Relaxed structures from a DFT study of Pb on Al's site in GaAlAs2 (P-4m2)

They can include metastable forms and reference structures, such as a clean host or a free molecule. Learned potentials proposed many of the starting structures, and made any amorphous part.

A periodic cell (Al11As24Ga12Pb, charge +1), relaxed in r2SCAN:
48
Lattice="-4.0142 -8.0284 -5.6691 4.0142 -8.0284 5.6691 -8.0284 4.0142 5.6691" pbc="T T T"
Al -6.062 -6.034 -2.83
As -5.993 -4.021 -1.453
As -2.022 -12.045 -1.447
As -6.013 -8.033 -1.427
As -1.995 -8.181 -1.287
As -1.987 -3.864 -1.296
Ga -8.007 -4.067 -0.054
Ga -8.016 -8.027 -0.003
Ga -4.055 -8.038 0.048
Ga -4.046 -4.008 0.039
As -0.162 -14.058 1.267
As -7.836 -2.002 1.274
As -4.012 -10.056 1.434
As 0.006 -10.052 1.422
As -8.012 -6.022 1.417
As -4.001 -6.02 1.43
As 0.021 -6.019 1.431
As -3.984 -1.989 1.426
As 0.014 -1.991 1.426
Al -6.021 -10.039 2.827
Al -2.002 -10.032 2.828
Al -10.019 -6.049 2.812
Al -6.01 -6.015 2.829
Al -1.987 -6.009 2.83
Pb -10.015 -2.009 2.81
Al -1.986 -2.009 2.84
Al -5.957 -1.998 2.864
As -6.012 -12.046 4.224
As -6.015 -8.027 4.222
As -1.979 -8.02 4.217
As 1.99 -8.024 4.216
As -6.003 -4.016 4.239
As -2.001 -4.012 4.239
As -6.006 0.016 4.24
Ga -8.033 -7.984 5.606
Ga -3.995 -7.972 5.607
Ga 0.005 -8.024 5.664
Ga -7.96 -4.014 5.709
Ga -3.999 -4.008 5.665
Ga -0.001 -4.011 5.66
Ga -7.959 0.003 5.712
As -4.008 -6.018 7.079
As -0.013 -6.018 7.074
As -4.002 -2.005 7.079
Al -6.012 -5.991 8.475
Al -2.007 -6.021 8.489
Al -5.996 -2.003 8.495
Ga -4.019 -4.067 11.27

A periodic cell (Al11As24Ga12Pb, charge -1), relaxed in r2SCAN:
48
Lattice="-4.0142 -8.0284 -5.6691 4.0142 -8.0284 5.6691 -8.0284 4.0142 5.6691" pbc="T T T"
Al -5.967 -6.087 -2.881
Al -2.013 -10.06 -2.765
As -5.989 -4.107 -1.495
As -2.045 -12.071 -1.408
As -6.031 -8.031 -1.388
As -2.079 -8.184 -1.264
As -2.048 -3.871 -1.307
Ga -8.028 -4.107 -0.093
Ga -0.043 -12.05 0.012
Ga -4.06 -3.976 0.038
Ga -0.016 -3.941 0.016
Ga -0.043 -8.07 0.055
Ga -4.068 -8.048 0.094
As -7.226 -2 0.758
As -0.013 -14.082 1.344
As -8.066 -6.024 1.436
As -4.027 -5.995 1.447
As 0.014 -5.984 1.374
As -4.049 -10.06 1.492
As -0.019 -10.064 1.471
As -3.927 -1.982 1.476
As 0.04 -1.978 1.463
Pb -9.593 -2.035 2.694
Al -6.047 -6.008 2.83
Al 1.981 -6.018 2.834
Al -1.967 -5.949 2.788
Al -5.966 -1.994 2.821
Al -6.063 -10.047 2.856
Al -2.029 -10.04 2.901
Al 1.979 -10.014 2.874
Al -1.944 -1.995 2.877
As -6.058 -12.079 4.217
As -6.072 -8.015 4.232
As 1.979 -8.011 4.238
As -1.98 -7.936 4.166
As -6.084 -4.004 4.245
As -6.061 0.014 4.23
As -2.015 -3.999 4.27
Ga 3.99 -8.046 5.644
Ga -4.02 -7.936 5.579
Ga -0.025 -8.032 5.671
Ga -4.06 -3.996 5.661
Ga -0.019 -4.029 5.714
Ga -4.055 0.007 5.666
As -4.062 -6.005 7.085
As -0.005 -6.046 7.104
As -4.042 -1.999 7.086
Al -2.03 -6.034 8.468

A periodic cell (Al11As24Ga12Pb, atomic moments summing to 0.5 μB), relaxed in r2SCAN:
48
Lattice="-4.0142 -8.0284 -5.6691 4.0142 -8.0284 5.6691 -8.0284 4.0142 5.6691" pbc="T T T"
Al -6.045 -6.042 -2.868
As -2.027 -12.055 -1.458
As -5.978 -4.04 -1.472
As -6.011 -8.02 -1.423
As -1.992 -3.789 -1.251
As -2.007 -8.25 -1.244
Ga -7.987 -4.058 -0.071
Ga -8.024 -8.02 -0.01
Ga -4.044 -3.983 0.044
Ga -4.053 -8.059 0.06
As -7.76 -2.002 1.21
As -0.166 -14.065 1.253
As 0.01 -10.078 1.435
As -8.014 -6.015 1.414
As -4.002 -6.015 1.422
As 0.032 -6.011 1.405
As -4.03 -10.067 1.457
As -3.972 -1.98 1.452
As 0.036 -1.959 1.454
Al -6.036 -10.05 2.843
Al -2.002 -10.036 2.832
Al -10.01 -6.045 2.836
Al -6.009 -6.017 2.826
Al -1.972 -5.994 2.803
Pb -9.973 -2.012 2.838
Al -5.962 -1.987 2.851
Al -1.967 -2 2.852
As -6.021 -12.062 4.231
As -6.024 -8.026 4.223
As -1.968 -8 4.191
As 1.986 -8.021 4.203
As -6.022 -4.013 4.235
As -2.002 -4.013 4.238
As -6.026 0.023 4.245
Ga -8.051 -8.009 5.612
Ga -3.979 -7.985 5.588
Ga 0.007 -8.031 5.66
Ga -7.983 -4.044 5.72
Ga -4.012 -4.014 5.657
Ga 0.001 -4.014 5.662
Ga -7.977 0.048 5.729
As -4.029 -6.027 7.071
As -0.029 -6.025 7.073
As -4.005 -2.004 7.07
Al -6.025 -5.997 8.494
Al -2.026 -6.022 8.48
Al -5.999 -2.005 8.493
Ga -4.037 -4.052 11.271

A periodic cell (Al11As24Ga12Pb, charge -1), relaxed in r2SCAN:
48
Lattice="-4.0142 -8.0284 -5.6691 4.0142 -8.0284 5.6691 -8.0284 4.0142 5.6691" pbc="T T T"
Al -5.952 -6.041 -2.863
Al -1.999 -10.069 -2.759
As -5.972 -4.052 -1.472
As -2.014 -12.074 -1.401
As -6.026 -7.996 -1.379
As -2.052 -3.774 -1.256
As -2.088 -8.301 -1.175
Ga -8 -4.047 -0.1
Ga -0.004 -16.038 0.009
Ga -4.012 -12.022 0.038
Ga -0.013 -12.032 0.028
Ga -8.06 -7.987 0.009
Ga -0.012 -3.905 0.04
Ga -0.024 -8.062 0.074
Ga -4.082 -8.043 0.123
Ga -4.058 -3.934 0.068
As -7.489 -1.96 0.957
As 0.018 -14.049 1.38
As -8.053 -5.978 1.434
As 0.028 -5.966 1.377
As 0.016 -10.051 1.492
As -4.052 -10.048 1.52
As -4.017 -5.974 1.452
As -3.94 -1.942 1.491
As 0.049 -1.948 1.49
Al -6.039 -5.979 2.837
Al 2.003 -6.007 2.841
Al -1.953 -5.934 2.793
Al -5.963 -1.953 2.822
Al -6.062 -10.03 2.879
Al -2.009 -10.008 2.887
Al 2.008 -9.981 2.887
Pb -9.652 -2.045 2.882
Al -1.946 -1.965 2.888
As -6.051 -12.053 4.239
As -6.049 -7.987 4.236
As -1.953 -7.922 4.179
As -6.077 -3.969 4.245
As -6.059 0.046 4.246
As 2.011 -7.983 4.253
As -2.002 -3.977 4.269
Ga -3.984 -7.921 5.561
Ga 0.005 -7.998 5.68
Ga -4.045 -3.974 5.661
As -4.042 -5.988 7.08
As 0.014 -6.008 7.113
As -4.027 -1.976 7.087
Al -2.019 -6.001 8.478

A periodic cell (Al11As24Ga12Pb, charge -1), relaxed in r2SCAN:
48
Lattice="-4.0142 -8.0284 -5.6691 4.0142 -8.0284 5.6691 -8.0284 4.0142 5.6691" pbc="T T T"
Ga -4.011 -8.038 -5.627
Al -5.95 -6.056 -2.853
Al -2.005 -10.118 -2.762
As -5.985 -4.062 -1.459
As -2.001 -12.113 -1.386
As -6.044 -8.019 -1.379
As -2.072 -3.734 -1.22
As -2.113 -8.42 -1.126
Ga -8.008 -4.054 -0.097
Ga -4.007 -12.039 0.042
Ga 0.004 -12.075 0.055
Ga -4.111 -8.067 0.133
Ga -0.039 -8.102 0.087
Ga -4.078 -3.946 0.082
Ga -0.025 -3.926 0.055
As -7.671 -1.977 1.047
As 0.055 -14.083 1.43
As -8.067 -6.001 1.424
As 0.008 -5.996 1.381
As -4.071 -10.071 1.532
As 0.024 -10.083 1.503
As -4.032 -5.993 1.458
As -3.978 -1.957 1.499
As 0.029 -1.981 1.515
Al -6.059 -6.007 2.838
Al -1.969 -5.966 2.803
Al 1.992 -6.032 2.845
Al -6.01 -1.977 2.809
Al -6.081 -10.062 2.888
Al -2.011 -10.036 2.876
Al 2.016 -9.988 2.889
Al -1.977 -1.994 2.897
Pb -9.672 -2.079 3.044
As -6.061 -12.084 4.247
As -6.052 -8.015 4.238
As -1.949 -7.96 4.182
As -6.099 -3.994 4.242
As -6.086 0.019 4.242
As 2.027 -7.996 4.266
As -2.007 -4.007 4.277
Ga -3.977 -7.954 5.549
Ga 0.015 -8.02 5.679
Ga -4.059 -3.998 5.657
Ga -4.067 0.015 5.668
As -4.043 -6.015 7.07
As 0.02 -6.03 7.117
As -4.041 -2 7.084
Al -2.024 -6.026 8.476

A periodic cell (Al23As48Ga24Pb, atomic moments summing to 0.6 μB), relaxed in r2SCAN:
96
Lattice="8.0284 0 -11.3381 4.0142 12.0426 -5.6691 8.0284 4.0142 11.3381" pbc="T T T"
Al 10.052 10.03 -14.17
As 10.038 8.024 -12.758
As 10.043 12.039 -12.756
As 14.049 11.803 -12.586
Ga 8.03 8.026 -11.337
Ga 12.04 8.026 -11.331
Ga 8.031 12.039 -11.338
Ga 12.012 12.006 -11.286
As 7.807 2.018 -10.075
As 8.034 6.028 -9.907
As 12.038 6.019 -9.914
As 8.03 10.036 -9.914
As 12.038 10.007 -9.882
As 16.049 14.044 -9.919
Pb 10.055 1.995 -8.503
Al 6.027 6.02 -8.498
Al 10.037 6.086 -8.499
Al 10.037 10.032 -8.503
Al 14.056 10.028 -8.487
As 6.024 4.013 -7.086
As 6.022 8.031 -7.089
As 14.045 8.023 -7.076
As 10.033 8.067 -7.072
As 6.025 12.042 -7.089
As 10.061 12.039 -7.126
As 14.055 12.044 -7.088
As 10.039 4.243 -6.929
Ga 4.023 4.009 -5.658
Ga 4.016 8.029 -5.666
Ga 8.027 8.035 -5.668
Ga 12.04 8.037 -5.656
Ga 8.064 12.017 -5.718
Ga 16.064 12.045 -5.672
Ga 12.044 12.054 -5.679
Ga 8 4.046 -5.626
Ga 12.074 4.045 -5.617
As 12.032 10.059 -4.254
As 4.026 2.004 -4.243
As 8.035 2.01 -4.25
As 4.018 6.025 -4.243
As 8.023 6.056 -4.224
As 12.062 6.05 -4.207
As 4.025 10.038 -4.244
As 8.03 10.048 -4.246
As 16.055 10.044 -4.246
As 12.105 14.056 -4.247
As 16.086 14.055 -4.249
Al 14.037 10.054 -2.854
Al 2.017 2.002 -2.838
Al 6.031 2.006 -2.842
Al 10.036 2.007 -2.829
Al 6.027 6.025 -2.837
Al 10.036 6.03 -2.822
Al 14.067 6.038 -2.816
Al 6.026 9.966 -2.833
Al 10.034 10.04 -2.834
Al 14.093 14.05 -2.83
Al 10.114 14.052 -2.832
As 6.055 4.024 -1.458
As 14.03 4 -1.451
As 2.011 4.011 -1.422
As 10.035 4.018 -1.42
As 6.015 7.992 -1.401
As 10.025 8.04 -1.412
As 14.028 8.063 -1.438
As 10.032 12.044 -1.418
As 14.054 12.044 -1.42
Ga 4.054 4.056 -0.057
Ga 8.03 4.019 0.001
Ga 12.041 4.019 -0.003
Ga 8.023 8.026 0.014
Ga 12.033 8.038 0.003
Ga 16.032 8.073 -0.041
Ga 12.044 12.039 0
Ga 8.06 12.001 0.053
As 4.263 2.023 1.252
As 8.009 6.02 1.431
As 11.998 6.028 1.421
As 12.049 10.041 1.433
As 12.04 14.049 1.423
As 8.055 10.009 1.471
Al 6.009 6.02 2.842
Al 10.009 6.018 2.84
Al 13.989 6.018 2.837
Al 10.025 14.034 2.821
Al 14.049 14.048 2.832
Al 10.057 10.013 2.865
As 10.043 12.039 4.249
As 6.02 4.015 4.254
As 10.037 4.014 4.253
As 10.044 8.013 4.271
Ga 12.016 16.024 5.626
Ga 8.03 4.015 5.673
Ga 8.028 8.03 5.676
As 8.035 6.026 7.098
Al 10.035 10.031 8.5

A periodic cell (Al23As48Ga24Pb, charge +1), relaxed in r2SCAN:
96
Lattice="8.0284 0 -11.3381 4.0142 12.0426 -5.6691 8.0284 4.0142 11.3381" pbc="T T T"
As 10.032 8.028 -12.764
As 10.031 12.034 -12.76
As 14.053 11.868 -12.631
Ga 12.034 8.031 -11.347
Ga 11.992 12.025 -11.292
As 7.859 2.007 -10.047
As 8.025 6.027 -9.918
As 12.049 6.025 -9.92
As 8.027 10.033 -9.92
As 12.041 10.013 -9.899
As 16.056 14.042 -9.912
Pb 10.035 2.005 -8.502
Al 10.037 6.078 -8.53
Al 10.03 10.03 -8.509
Al 14.054 10.034 -8.494
Al 14.051 14.048 -8.496
As 6.017 4.017 -7.09
As 6.019 8.026 -7.095
As 10.036 8.045 -7.08
As 14.052 8.027 -7.09
As 6.024 12.04 -7.104
As 10.054 12.037 -7.113
As 14.051 12.043 -7.09
As 10.041 4.184 -6.962
Ga 8.021 8.03 -5.678
Ga 12.05 8.03 -5.669
Ga 8.043 11.994 -5.716
Ga 12.046 12.04 -5.673
Ga 16.058 12.038 -5.673
Ga 7.98 4.025 -5.624
Ga 12.099 4.029 -5.615
As 4.015 2.003 -4.252
As 4.011 10.024 -4.252
As 12.041 10.037 -4.254
As 16.054 10.035 -4.252
As 12.075 14.047 -4.255
As 16.064 14.047 -4.256
As 8.029 2.004 -4.238
As 4.012 6.017 -4.25
As 8.027 6.041 -4.235
As 12.053 6.042 -4.223
As 8.035 10.032 -4.248
Al 6.021 9.975 -2.86
Al 6.013 2.007 -2.839
Al 6.018 6.023 -2.842
Al 10.037 6.021 -2.825
Al 14.065 6.027 -2.827
Al 10.043 10.031 -2.836
Al 14.046 10.049 -2.848
Al 18.06 10.041 -2.846
Al 10.102 14.049 -2.81
Al 18.061 14.044 -2.839
Al 14.07 14.05 -2.833
As 2.01 4.016 -1.435
As 6.042 4.02 -1.441
As 10.033 4.013 -1.422
As 14.034 4.003 -1.441
As 6.02 8.007 -1.412
As 10.034 8.03 -1.422
As 14.032 8.046 -1.439
As 10.044 12.036 -1.42
As 14.052 12.045 -1.424
Ga 8.032 4.016 0.003
Ga 12.039 4.011 -0.003
Ga 4.029 4.063 -0.049
Ga 8.032 8.02 0.002
Ga 12.036 8.035 0
Ga 16.045 8.082 -0.05
Ga 8.084 12.017 0.049
Ga 12.054 12.04 0.003
Ga 16.054 12.048 -0.007
Ga 16.048 16.052 0
As 4.187 2.007 1.296
As 8.022 6.019 1.422
As 12.015 6.021 1.412
As 8.041 10.008 1.447
As 12.043 10.034 1.422
As 12.044 14.046 1.418
Al 6.023 6.025 2.836
Al 10.021 6.019 2.838
Al 14.046 10.036 2.832
Al 10.039 14.036 2.828
Al 14.05 14.041 2.826
Al 13.989 6.019 2.855
Al 10.049 10.026 2.85
As 10.036 4.013 4.246
As 10.036 12.039 4.247
As 6.029 4.018 4.25
As 10.035 8.021 4.253
Ga 12.033 16.002 5.621
Ga 8.039 4.013 5.674
Ga 8.028 8.028 5.67
Ga 12.035 8.026 5.672
Ga 12.04 12.029 5.662
As 8.031 6.021 7.09
Al 10.038 6.021 8.493

A periodic cell (Al23As48Ga24Pb, charge -1), relaxed in r2SCAN:
96
Lattice="8.0284 0 -11.3381 4.0142 12.0426 -5.6691 8.0284 4.0142 11.3381" pbc="T T T"
Al 10.085 10.041 -14.161
As 10.07 12.049 -12.75
As 10.061 8.031 -12.748
As 14.081 11.781 -12.555
Ga 8.052 8.025 -11.323
Ga 12.071 8.011 -11.326
Ga 8.06 12.044 -11.331
Ga 12.054 11.991 -11.278
As 7.622 2.028 -10.172
As 8.049 6.017 -9.908
As 12.045 6.005 -9.911
As 8.039 10.037 -9.91
As 12.054 9.988 -9.877
As 16.065 14.025 -9.934
Pb 10.015 1.928 -8.652
Al 6.046 6.018 -8.492
Al 10.049 6.049 -8.479
Al 6.041 10.049 -8.481
Al 10.053 10.014 -8.506
Al 14.081 10.018 -8.492
Al 14.073 14.043 -8.507
As 6.048 4.01 -7.079
As 6.047 8.032 -7.081
As 14.071 8.016 -7.073
As 10.05 8.052 -7.077
As 10.093 12.025 -7.147
As 14.081 12.037 -7.094
As 6.042 12.055 -7.064
As 10.066 4.162 -6.977
Ga 4.047 4.007 -5.652
Ga 4.041 8.04 -5.655
Ga 8.055 8.044 -5.655
Ga 12.059 8.026 -5.66
Ga 8.114 12.033 -5.713
Ga 16.09 12.045 -5.67
Ga 12.064 12.055 -5.686
Ga 8.056 4.038 -5.642
Ga 12.073 4.027 -5.64
As 8.057 2.003 -4.251
As 12.042 10.056 -4.27
As 4.036 2.003 -4.232
As 4.028 6.024 -4.243
As 8.048 6.049 -4.232
As 12.084 6.035 -4.219
As 16.077 10.044 -4.241
As 4.055 10.053 -4.24
As 8.045 10.055 -4.237
As 12.162 14.042 -4.237
As 16.126 14.052 -4.248
Al 6.052 6.017 -2.851
Al 14.039 10.076 -2.871
Al 2.031 2.013 -2.814
Al 6.055 2.005 -2.846
Al 2.027 6.02 -2.821
Al 10.061 6.024 -2.832
Al 14.078 6.035 -2.814
Al 6.049 9.976 -2.801
Al 10.053 10.043 -2.832
Al 10.164 14.049 -2.836
Al 14.141 14.055 -2.824
As 6.082 4.025 -1.472
As 14.026 3.976 -1.478
As 14.024 8.085 -1.475
As 2.029 4.02 -1.402
As 10.055 4.011 -1.426
As 6.041 7.973 -1.411
As 10.048 8.032 -1.42
As 10.061 12.042 -1.411
As 14.079 12.05 -1.415
Ga 16.007 3.999 -0.054
Ga 16.011 8.07 -0.059
Ga 4.097 4.034 -0.047
Ga 8.053 3.997 0.001
Ga 12.058 4.018 -0.003
Ga 8.045 8.013 0.01
Ga 12.052 8.027 0.004
Ga 12.068 12.04 0.007
Ga 8.076 11.976 0.055
As 4.39 2.019 1.225
As 8.002 6.002 1.423
As 11.956 6.018 1.427
As 12.071 10.032 1.433
As 12.067 14.045 1.434
As 8.091 9.984 1.479
Al 6.014 6.011 2.844
Al 9.984 6.014 2.846
Al 13.953 6.026 2.83
Al 10.03 14.018 2.804
Al 10.086 10.001 2.876
As 6.047 4.008 4.259
As 10.06 4.015 4.265
As 10.062 8.005 4.283
As 10.068 12.033 4.251
Ga 8.05 4.012 5.683
Ga 8.049 8.025 5.691
As 8.056 6.018 7.11

A periodic cell (Al23As48Ga24Pb, atomic moments summing to 0.5 μB), relaxed in r2SCAN:
96
Lattice="8.0284 0 -11.3381 4.0142 12.0426 -5.6691 8.0284 4.0142 11.3381" pbc="T T T"
Al 10.036 6.027 -14.174
Al 10.053 10.035 -14.169
As 10.036 8.03 -12.754
As 10.039 12.042 -12.756
As 14.051 11.804 -12.589
Ga 8.027 8.028 -11.335
Ga 12.042 8.025 -11.334
Ga 8.029 12.04 -11.336
Ga 12.011 12.011 -11.286
As 7.798 2.009 -10.077
As 8.033 6.024 -9.91
As 12.038 6.018 -9.915
As 8.027 10.035 -9.916
As 12.034 10.004 -9.886
As 16.048 14.043 -9.924
Pb 10.047 2.002 -8.506
Al 6.025 6.024 -8.5
Al 10.037 6.084 -8.498
Al 6.021 10.034 -8.505
Al 10.033 10.036 -8.504
Al 14.055 10.03 -8.49
As 6.026 4.017 -7.087
As 6.023 8.031 -7.088
As 14.051 8.025 -7.079
As 10.035 8.067 -7.075
As 6.023 12.042 -7.093
As 10.066 12.041 -7.125
As 14.059 12.044 -7.09
As 10.04 4.239 -6.928
Ga 4.023 4.01 -5.659
Ga 4.015 8.029 -5.667
Ga 8.028 8.041 -5.666
Ga 12.044 8.034 -5.659
Ga 8.063 12.014 -5.721
Ga 12.049 12.05 -5.676
Ga 16.065 12.042 -5.666
Ga 8 4.051 -5.622
Ga 12.075 4.051 -5.613
As 12.033 10.05 -4.254
As 4.021 2.003 -4.243
As 8.035 2.011 -4.249
As 4.014 6.022 -4.247
As 8.021 6.059 -4.22
As 12.068 6.053 -4.203
As 4.025 10.038 -4.247
As 8.03 10.048 -4.244
As 16.056 10.037 -4.246
As 12.099 14.05 -4.247
As 16.086 14.053 -4.249
Al 14.037 10.063 -2.853
Al 2.015 2.009 -2.832
Al 6.029 2.011 -2.842
Al 10.037 2.009 -2.831
Al 6.021 6.021 -2.836
Al 10.039 6.031 -2.823
Al 14.072 6.037 -2.81
Al 6.026 9.97 -2.832
Al 10.035 10.041 -2.831
Al 10.111 14.053 -2.826
Al 14.09 14.054 -2.833
As 14.027 3.992 -1.455
As 2.008 4.02 -1.424
As 6.052 4.023 -1.45
As 10.038 4.018 -1.422
As 6.02 7.989 -1.407
As 10.032 8.037 -1.415
As 14.03 8.068 -1.444
As 10.035 12.043 -1.414
As 14.053 12.051 -1.419
Ga 4.047 4.05 -0.05
Ga 8.035 4.016 0.004
Ga 12.043 4.018 -0.002
Ga 8.028 8.022 0.011
Ga 12.039 8.035 0.003
Ga 16.03 8.068 -0.04
Ga 12.045 12.041 0.003
Ga 8.06 11.999 0.054
As 4.264 2.01 1.255
As 8.009 6.017 1.428
As 11.992 6.024 1.421
As 12.049 10.036 1.427
As 12.044 14.049 1.421
As 8.057 10.001 1.47
Al 6.01 6.022 2.842
Al 10.006 6.018 2.843
Al 13.984 6.022 2.838
Al 10.025 14.031 2.815
Al 10.061 10.018 2.865
As 6.022 4.017 4.257
As 10.038 4.013 4.253
As 10.043 8.016 4.268
As 10.04 12.041 4.25
Ga 12.013 16.025 5.622
Ga 8.032 4.016 5.675
Ga 8.03 8.027 5.679
As 8.036 6.021 7.1

A periodic cell (Al23As48Ga24Pb, charge -1), relaxed in r2SCAN:
96
Lattice="8.0284 0 -11.3381 4.0142 12.0426 -5.6691 8.0284 4.0142 11.3381" pbc="T T T"
Al 10.073 10.036 -14.154
As 10.047 8.028 -12.739
As 10.055 12.047 -12.744
As 14.064 11.812 -12.566
Ga 8.038 8.024 -11.313
Ga 12.059 8.014 -11.322
Ga 8.047 12.043 -11.325
Ga 12.042 11.99 -11.279
As 7.683 2.041 -10.119
As 8.043 6.021 -9.893
As 12.038 6.007 -9.908
As 8.036 10.042 -9.901
As 12.048 9.992 -9.873
As 16.056 14.029 -9.924
Pb 10.061 1.963 -8.612
Al 6.037 6.019 -8.483
Al 10.044 6.057 -8.473
Al 6.032 10.046 -8.481
Al 10.053 10.026 -8.501
Al 14.067 10.017 -8.482
Al 14.061 14.038 -8.501
As 6.031 4.009 -7.074
As 6.031 8.033 -7.074
As 14.056 8.013 -7.067
As 10.043 8.06 -7.074
As 10.074 12.033 -7.138
As 14.071 12.036 -7.084
As 6.03 12.05 -7.057
As 10.053 4.209 -6.942
Ga 8.045 8.035 -5.659
Ga 12.047 8.023 -5.651
Ga 8.096 12.026 -5.71
Ga 16.078 12.043 -5.665
Ga 12.048 12.056 -5.681
Ga 4.032 4.011 -5.645
Ga 8.035 4.028 -5.635
Ga 12.064 4.03 -5.629
Ga 4.028 8.041 -5.645
As 12.032 10.058 -4.262
As 4.031 2.008 -4.225
As 8.043 1.999 -4.246
As 4.022 6.03 -4.231
As 8.039 6.048 -4.234
As 12.073 6.035 -4.206
As 16.065 10.044 -4.237
As 4.045 10.057 -4.228
As 8.036 10.05 -4.236
As 12.144 14.047 -4.23
As 16.116 14.057 -4.243
Al 14.031 10.07 -2.866
Al 2.026 2.004 -2.812
Al 6.044 2.009 -2.839
Al 2.015 6.021 -2.817
Al 6.049 6.027 -2.846
Al 10.046 6.019 -2.824
Al 14.07 6.038 -2.807
Al 6.042 9.984 -2.798
Al 10.042 10.037 -2.83
Al 10.148 14.046 -2.83
Al 14.128 14.043 -2.824
As 6.075 4.034 -1.468
As 14.027 3.986 -1.459
As 14.011 8.084 -1.46
As 2.009 4.015 -1.401
As 10.045 4.006 -1.418
As 6.025 7.985 -1.407
As 10.03 8.031 -1.412
As 10.047 12.039 -1.407
As 14.068 12.046 -1.407
Ga 4.079 4.05 -0.063
Ga 8.039 3.999 0.007
Ga 12.049 4.021 0.003
Ga 16.006 4.007 -0.03
Ga 8.027 8.021 0.018
Ga 12.035 8.031 0.007
Ga 15.999 8.072 -0.045
Ga 12.054 12.038 0.012
Ga 8.056 11.978 0.053
As 4.385 2.034 1.209
As 7.995 6.01 1.429
As 11.953 6.025 1.434
As 12.06 10.034 1.443
As 12.053 14.047 1.442
As 8.075 9.994 1.489
Al 6.006 6.006 2.849
Al 13.949 6.024 2.831
Al 10.021 14.023 2.819
Al 9.978 6.009 2.852
Al 10.071 10.004 2.88
As 6.036 4.004 4.267
As 10.05 4.007 4.266
As 10.05 8.007 4.285
As 10.058 12.037 4.26
Ga 8.041 4.011 5.688
Ga 8.038 8.023 5.692
As 8.047 6.021 7.118

A periodic cell (Al11As24Ga12Pb, charge -1), relaxed in r2SCAN:
48
Lattice="-4.0142 -8.0284 -5.6691 4.0142 -8.0284 5.6691 -8.0284 4.0142 5.6691" pbc="T T T"
Al -6.021 -6.051 -2.886
Al -1.992 -10.06 -2.799
As -2.037 -12.073 -1.461
As -5.983 -4.06 -1.477
As -6.027 -8.018 -1.407
As -2.043 -8.333 -1.185
As -2.027 -3.698 -1.196
Ga -7.998 -4.053 -0.09
Ga -0.048 -12.051 -0.036
Ga -4.065 -8.072 0.081
Ga 0.001 -8.09 0.068
Ga -4.057 -3.955 0.059
Ga 0.008 -3.928 0.069
As -7.704 -2.009 1.13
As -0.133 -14.069 1.278
As -8.036 -6.008 1.415
As -4.015 -6.007 1.427
As 0.016 -6.001 1.38
As -4.058 -10.072 1.485
As 0.009 -10.098 1.46
As -3.982 -1.965 1.484
As 0.042 -1.947 1.484
Al -2.012 -10.043 2.845
Al -6.027 -6.017 2.827
Al -1.971 -5.983 2.795
Al -5.995 -1.981 2.83
Al -6.061 -10.06 2.861
Al 1.99 -10.01 2.851
Pb -9.9 -2.008 2.914
Al -1.967 -1.991 2.863
As -6.055 -12.075 4.236
As -6.044 -8.026 4.229
As -1.971 -7.984 4.178
As 1.984 -8.007 4.201
As -6.058 -4.007 4.238
As -2.009 -4.006 4.246
As -6.063 0.019 4.249
Ga -3.979 -7.998 5.576
Ga 3.968 -8.049 5.631
Ga 0.003 -8.03 5.662
Ga -4.035 -4.017 5.655
Ga -0.002 -4.016 5.674
Ga -4.037 0.011 5.66
As -4.051 -6.035 7.067
As -0.036 -6.03 7.087
As -4.024 -2.007 7.071
Al -2.046 -6.028 8.477
Al -6.027 -2.007 8.49

A periodic cell (Al23As48Ga24Pb, charge -1), relaxed in r2SCAN:
96
Lattice="8.0284 0 -11.3381 4.0142 12.0426 -5.6691 8.0284 4.0142 11.3381" pbc="T T T"
Al 10.036 6.023 -14.17
Al 10.063 10.034 -14.162
As 10.036 8.028 -12.747
As 10.047 12.044 -12.75
As 14.039 11.754 -12.54
Ga 8.024 8.024 -11.326
Ga 12.046 8.022 -11.323
Ga 8.034 12.041 -11.336
Ga 12.021 11.983 -11.272
As 7.801 2.025 -10.067
As 8.035 6.024 -9.9
As 12.033 6.011 -9.914
As 8.023 10.041 -9.911
As 12.03 9.994 -9.862
As 16.043 14.039 -9.929
Pb 10.095 2.001 -8.476
Al 6.029 6.02 -8.492
Al 10.037 6.086 -8.483
Al 6.017 10.037 -8.498
Al 10.033 10.037 -8.497
Al 14.055 10.026 -8.48
As 6.03 4.009 -7.082
As 6.022 8.031 -7.081
As 14.043 8.021 -7.07
As 10.029 8.077 -7.075
As 6.022 12.044 -7.084
As 10.064 12.038 -7.13
As 14.058 12.047 -7.085
As 10.036 4.314 -6.884
Ga 4.028 4.007 -5.655
Ga 4.016 8.038 -5.658
Ga 8.033 8.037 -5.662
Ga 12.032 8.039 -5.653
Ga 8.073 12.026 -5.716
Ga 16.066 12.047 -5.666
Ga 12.042 12.061 -5.675
Ga 8.012 4.058 -5.617
Ga 12.06 4.062 -5.61
As 8.032 2.007 -4.252
As 4.03 2.005 -4.235
As 4.015 6.028 -4.243
As 8.022 6.066 -4.212
As 12.075 6.063 -4.191
As 4.035 10.045 -4.233
As 16.053 10.045 -4.24
As 8.024 10.052 -4.239
As 12.027 10.063 -4.249
As 12.12 14.059 -4.235
As 16.097 14.06 -4.243
Al 14.03 10.064 -2.852
Al 2.019 2.005 -2.828
Al 6.038 2.01 -2.834
Al 10.034 2.009 -2.834
Al 6.029 6.027 -2.836
Al 10.04 6.033 -2.82
Al 14.071 6.043 -2.797
Al 6.03 9.968 -2.804
Al 10.026 10.044 -2.829
Al 14.104 14.05 -2.829
Al 10.114 14.057 -2.85
As 6.064 4.034 -1.464
As 2.007 4.018 -1.42
As 10.039 4.019 -1.418
As 14.036 3.995 -1.446
As 6.013 7.981 -1.402
As 10.025 8.041 -1.408
As 14.027 8.077 -1.438
As 10.021 12.051 -1.418
As 14.05 12.051 -1.412
Ga 4.063 4.045 -0.065
Ga 8.032 4.014 0.005
Ga 12.048 4.024 0.001
Ga 16.027 4.002 -0.024
Ga 8.018 8.024 0.016
Ga 12.035 8.038 0.006
Ga 16.026 8.056 -0.027
Ga 12.031 12.045 0.001
Ga 8.043 11.974 0.061
As 4.327 2.03 1.204
As 8.004 6.019 1.435
As 11.988 6.03 1.431
As 12.05 10.043 1.434
As 12.038 14.055 1.427
As 8.063 9.992 1.493
Al 6.001 6.016 2.844
Al 10 6.015 2.846
Al 13.996 6.021 2.825
Al 10.014 14.035 2.817
Al 10.063 10.012 2.875
As 6.011 4.013 4.258
As 10.037 4.013 4.259
As 10.043 8.013 4.278
As 10.043 12.044 4.254
Ga 8.02 4.019 5.672
Ga 8.025 8.027 5.683
As 8.036 6.025 7.108
